Relaxed structures: P42/mnm ZnF2(110) on I-42d AgInTe2(001)

2 cells of ZnF2(110) on 1 of AgInTe2(001), with [001] along [100]; the film is strained by +3.7% and −1.9% in the plane and −1.2% along its normal. The learned potential PET-MAD placed the film on the substrate, for up to three pairs of terminations. DFT then relaxed up to 6 Å on each side of the interface, with the rest of the substrate held and the rest of the film rigid, and the same atoms of each slab alone.

The interface (7 Ag, 48 F, 7 In, 14 Te and 24 Zn atoms), relaxed in r2SCAN+rVV10:
100
Lattice="6.4964 0 0 0 6.4964 0 0 0 56" pbc="T T F"
Te 4.595 5.431 7.072
Ag 4.149 3.596 8.935
In 5.988 6.089 9.233
Te 1.646 4.731 10.376
Te 4.761 1.645 10.695
Ag 3.062 6.338 12.134
In 0.046 3.262 12.165
Te 1.624 1.596 13.729
Te 4.872 4.9 13.729
Ag 0 0 15.315
In 3.248 3.248 15.315
Te 4.9 1.624 16.902
Te 1.596 4.872 16.902
In 3.248 0 18.488
Ag 0 3.248 18.488
Te 1.624 1.652 20.074
Te 4.872 4.845 20.074
In 0 0 21.661
Ag 3.248 3.248 21.661
Te 4.845 1.624 23.247
Te 1.652 4.872 23.247
In 6.415 3.339 24.829
Ag 3.732 6.164 24.878
Te 1.737 1.55 26.109
Te 4.609 4.291 26.693
Ag 6.297 6.316 26.684
In 1.712 2.836 28.52
Te 1.704 5.477 29.058
F 0.311 2.074 29.994
F 3.106 2.08 29.989
F 4.96 0.086 31.063
F 4.963 4.027 31.056
Zn 4.962 2.055 31.172
Zn 0.13 5.296 31.246
Zn 3.297 5.295 31.254
Zn 1.713 2.028 31.66
F 1.717 0.127 31.824
F 1.714 3.945 31.752
F 3.507 2.045 32.597
F 6.416 2.043 32.598
F 3.435 5.267 33.257
F 6.481 5.27 33.25
F 1.71 0.761 34.53
F 1.71 3.297 34.517
Zn 1.709 5.278 34.455
F 4.958 0.755 34.627
Zn 0.062 2.029 34.585
Zn 3.359 2.029 34.584
F 4.959 3.3 34.637
Zn 4.958 5.275 34.609
F 0.085 5.275 35.843
F 3.333 5.275 35.843
F 0.086 2.026 36.543
F 3.334 2.026 36.543
F 1.716 0.049 37.829
F 4.964 0.049 37.829
Zn 1.711 2.024 37.829
Zn 4.959 2.024 37.829
F 1.7 4 37.828
F 4.949 4 37.828
Zn 0.084 5.273 37.829
Zn 3.332 5.273 37.829
F 0.085 2.027 39.114
F 3.333 2.027 39.114
F 0.086 5.275 39.814
F 3.334 5.275 39.814
F 1.7 0.752 41.099
F 4.949 0.752 41.099
Zn 0.084 2.024 41.1
Zn 3.332 2.024 41.1
F 1.716 3.297 41.101
F 4.964 3.297 41.101
Zn 1.711 5.272 41.1
Zn 4.959 5.272 41.1
F 0.085 5.275 42.385
F 3.333 5.275 42.385
F 0.086 2.026 43.086
F 3.334 2.026 43.086
Zn 1.709 2.027 44.323
Zn 4.957 2.027 44.323
F 1.709 0.057 44.364
F 4.957 0.057 44.364
F 1.709 3.997 44.354
F 4.957 3.997 44.354
Zn 0.085 5.274 44.406
Zn 3.333 5.274 44.406
F 0.084 2.029 45.62
F 3.332 2.029 45.62
F 0.086 5.274 46.378
F 3.334 5.274 46.378
Zn 0.086 2.03 47.566
Zn 3.334 2.03 47.566
F 1.71 0.831 47.764
F 4.958 0.831 47.764
F 1.709 3.229 47.775
F 4.957 3.229 47.775
Zn 1.707 5.279 47.819
Zn 4.955 5.279 47.819
F 0.082 5.285 48.911
F 3.33 5.285 48.911

The strained slab of P42/mnm ZnF2(110) alone (48 F and 24 Zn atoms), relaxed in r2SCAN+rVV10:
72
Lattice="6.4964 0 0 0 6.4964 0 0 0 32" pbc="T T F"
F 0.093 2.02 6.564
F 3.34 2.019 6.564
Zn 1.716 2.026 7.648
Zn 4.965 2.026 7.647
F 1.715 4.073 7.692
F 4.964 4.073 7.692
F 1.716 6.476 7.709
F 4.963 6.476 7.71
Zn 0.092 5.274 7.91
Zn 3.34 5.274 7.91
F 0.089 2.033 9.089
F 3.338 2.032 9.089
F 0.089 5.268 9.845
F 3.337 5.267 9.845
F 1.713 0.743 11.1
F 4.961 0.743 11.099
Zn 0.089 2.024 11.059
Zn 3.337 2.024 11.059
F 1.713 3.304 11.107
F 4.961 3.304 11.106
Zn 1.713 5.271 11.146
Zn 4.961 5.271 11.146
F 0.088 5.273 12.377
F 3.336 5.273 12.377
F 0.089 2.024 13.078
F 3.337 2.024 13.078
F 1.719 0.046 14.364
F 4.967 0.046 14.364
Zn 1.714 2.021 14.364
Zn 4.962 2.021 14.364
F 1.703 3.998 14.363
F 4.952 3.998 14.363
Zn 0.087 5.27 14.364
Zn 3.335 5.27 14.364
F 0.088 2.024 15.649
F 3.336 2.024 15.649
F 0.089 5.272 16.349
F 3.337 5.272 16.349
F 1.703 0.749 17.634
F 4.952 0.749 17.634
Zn 0.087 2.022 17.635
Zn 3.335 2.022 17.635
F 1.719 3.294 17.636
F 4.967 3.294 17.636
Zn 1.714 5.269 17.635
Zn 4.962 5.269 17.635
F 0.088 5.273 18.92
F 3.336 5.273 18.92
F 0.089 2.024 19.621
F 3.337 2.024 19.621
F 1.712 0.054 20.899
F 4.96 0.054 20.899
Zn 1.712 2.024 20.858
Zn 4.96 2.024 20.858
F 1.712 3.995 20.889
F 4.96 3.995 20.889
Zn 0.088 5.272 20.941
Zn 3.336 5.272 20.941
F 0.087 2.026 22.155
F 3.335 2.026 22.155
F 0.089 5.271 22.913
F 3.337 5.271 22.913
Zn 0.089 2.027 24.101
Zn 3.337 2.027 24.101
F 1.713 0.829 24.299
F 4.961 0.829 24.299
F 1.712 3.227 24.31
F 4.96 3.227 24.31
Zn 1.71 5.276 24.354
Zn 4.958 5.276 24.354
F 0.085 5.283 25.446
F 3.333 5.283 25.446
